Relaxed structures: R-3m Sr2NBr(10-14) on I4/mmm Bi2O2Se(103)

2 cells of Sr2NBr(10-14) on 2 of Bi2O2Se(103), with [1-210] along [010]; the film is strained by −1.0% and −1.5% in the plane and +0.8% along its normal. The learned potential PET-MAD placed the film on the substrate, for up to three pairs of terminations. DFT then relaxed up to 6 Å on each side of the interface, with the rest of the substrate held and the rest of the film rigid, and the same atoms of each slab alone.

The interface (32 Bi, 14 Br, 14 N, 32 O, 16 Se and 28 Sr atoms), relaxed in r2SCAN+rVV10:
136
Lattice="3.8845 0 0 0 16.8887 0 0 0 56" pbc="T T F"
O 1.914 6.685 7.43
O 3.856 15.13 7.43
Bi 1.919 4.446 7.959
Bi 3.861 12.89 7.959
Se 3.872 1.992 8.224
Se 1.93 10.436 8.224
Bi 3.804 7.522 8.263
Bi 1.862 15.966 8.263
O 3.864 5.377 8.768
O 1.922 13.822 8.768
O 1.933 4.138 10.154
O 3.875 12.583 10.154
Bi 1.938 1.848 10.557
Bi 3.88 10.293 10.557
Se 1.968 7.634 10.787
Se 0.026 16.078 10.787
Bi 3.873 4.982 11.107
Bi 1.931 13.427 11.107
O 3.877 2.798 11.575
O 1.934 11.242 11.575
O 1.942 1.405 12.939
O 0 9.85 12.939
Bi 0 7.597 13.474
Bi 1.942 16.041 13.474
Se 1.942 4.957 13.642
Se 0 13.402 13.642
Bi 0 2.318 13.809
Bi 1.942 10.763 13.809
O 0 0.065 14.345
O 1.942 8.509 14.345
O 0 7.169 15.75
O 1.942 15.614 15.75
Bi 0 4.916 16.286
Bi 1.942 13.361 16.286
Se 1.942 2.277 16.453
Se 0 10.721 16.453
Bi 1.942 8.082 16.621
Bi 0 16.527 16.621
O 1.942 5.829 17.156
O 0 14.274 17.156
O 0 4.489 18.562
O 1.942 12.933 18.562
Bi 0 2.236 19.097
Bi 1.942 10.68 19.097
Se 0 8.041 19.265
Se 1.942 16.485 19.265
Bi 1.942 5.402 19.432
Bi 0 13.846 19.432
O 1.942 3.149 19.968
O 0 11.593 19.968
O 0 1.809 21.373
O 1.942 10.253 21.373
Bi 1.942 8 21.909
Bi 0 16.444 21.909
Se 0 5.361 22.076
Se 1.942 13.805 22.076
Bi 1.942 2.721 22.244
Bi 0 11.166 22.244
O 1.942 0.469 22.779
O 0 8.913 22.779
O 1.978 7.568 24.188
O 3.848 16.012 24.188
Bi 2.049 5.38 24.707
Bi 3.777 13.825 24.707
Se 3.867 2.5 24.85
Se 1.959 10.944 24.85
Bi 1.898 0.263 24.998
Bi 0.044 8.708 24.998
O 0.096 6.158 25.582
O 1.846 14.603 25.582
O 2.078 4.942 26.989
O 3.747 13.387 26.989
Bi 0.142 5.709 27.708
Bi 1.799 14.154 27.708
Se 0.138 0.027 27.843
Se 1.802 8.471 27.844
Bi 2.605 2.328 28.5
Bi 3.219 10.772 28.501
O 0.318 3.736 28.808
O 1.622 12.181 28.809
Sr 0.837 0.166 30.648
Sr 1.103 8.61 30.648
N 2.721 1.914 30.833
N 3.103 10.358 30.834
Sr 0.833 3.702 31.13
Br 2.869 6.157 31.077
Sr 1.106 12.146 31.13
Br 2.955 14.602 31.078
Sr 2.833 2.015 33.541
Sr 2.99 10.46 33.541
Br 0.989 7.958 33.845
Br 0.95 16.402 33.845
N 0.911 3.671 33.861
N 1.028 12.115 33.861
Sr 2.888 5.407 34.118
Sr 2.935 13.852 34.118
Sr 0.97 3.755 36.479
Sr 0.97 12.199 36.479
Br 2.911 1.236 36.741
N 2.911 5.457 36.741
Br 2.911 9.68 36.741
N 2.911 13.901 36.741
Sr 0.968 7.158 36.998
Sr 0.968 15.602 36.998
Sr 2.912 5.522 39.387
Sr 2.912 13.966 39.387
Br 0.969 3.002 39.649
N 0.969 7.223 39.65
Br 0.969 11.447 39.649
N 0.969 15.668 39.65
Sr 2.91 0.48 39.906
Sr 2.91 8.925 39.906
Sr 0.97 7.288 42.296
Sr 0.97 15.733 42.296
N 2.911 0.546 42.558
Br 2.911 4.769 42.558
N 2.911 8.99 42.558
Br 2.911 13.214 42.558
Sr 0.968 2.247 42.815
Sr 0.968 10.691 42.815
Sr 2.912 0.624 45.232
Sr 2.912 9.069 45.232
N 0.965 2.311 45.451
Br 0.965 6.579 45.464
N 0.965 10.755 45.451
Br 0.965 15.023 45.464
Sr 2.904 4.049 45.644
Sr 2.904 12.493 45.644
Sr 0.964 2.473 48.087
N 2.904 4.233 48.125
Sr 0.964 10.918 48.087
N 2.904 12.678 48.125
Sr 0.964 5.767 48.545
Sr 0.964 14.211 48.545
Br 2.905 8.391 48.583
Br 2.905 16.835 48.583

The strained slab of R-3m Sr2NBr(10-14) alone (14 Br, 14 N and 28 Sr atoms), relaxed in r2SCAN+rVV10:
56
Lattice="3.8845 0 0 0 16.8887 0 0 0 32" pbc="T T F"
Br 2.909 6.102 7.044
Br 2.909 14.546 7.044
Sr 0.968 0.273 7.123
Sr 0.968 8.717 7.123
N 2.91 1.82 7.545
N 2.91 10.264 7.545
Sr 0.967 3.574 7.575
Sr 0.967 12.018 7.575
Sr 2.91 1.992 10.012
Sr 2.91 10.436 10.012
N 0.967 3.738 10.19
Br 0.967 7.906 10.166
N 0.967 12.183 10.19
Br 0.967 16.351 10.166
Sr 2.91 5.421 10.418
Sr 2.91 13.865 10.418
Sr 0.968 3.79 12.829
Sr 0.968 12.234 12.829
Br 2.91 1.271 13.091
N 2.91 5.492 13.092
Br 2.91 9.715 13.091
N 2.91 13.936 13.092
Sr 0.966 7.193 13.348
Sr 0.966 15.638 13.348
Sr 2.91 5.557 15.738
Sr 2.91 14.001 15.738
Br 0.967 3.038 16
N 0.967 7.258 16
Br 0.967 11.482 16
N 0.967 15.703 16
Sr 2.909 0.516 16.257
Sr 2.909 8.96 16.257
Sr 0.968 7.324 18.647
Sr 0.968 15.768 18.647
N 2.91 0.581 18.909
Br 2.91 4.804 18.909
N 2.91 9.025 18.909
Br 2.91 13.249 18.909
Sr 0.966 2.282 19.166
Sr 0.966 10.727 19.166
Sr 2.91 0.659 21.583
Sr 2.91 9.104 21.583
N 0.964 2.346 21.802
Br 0.963 6.614 21.815
N 0.964 10.79 21.802
Br 0.963 15.058 21.815
Sr 2.902 4.084 21.995
Sr 2.902 12.528 21.995
Sr 0.962 2.509 24.437
Sr 0.962 10.953 24.437
N 2.903 4.269 24.476
N 2.903 12.713 24.476
Sr 0.962 5.802 24.896
Br 2.903 8.426 24.934
Sr 0.962 14.246 24.896
Br 2.903 16.871 24.934
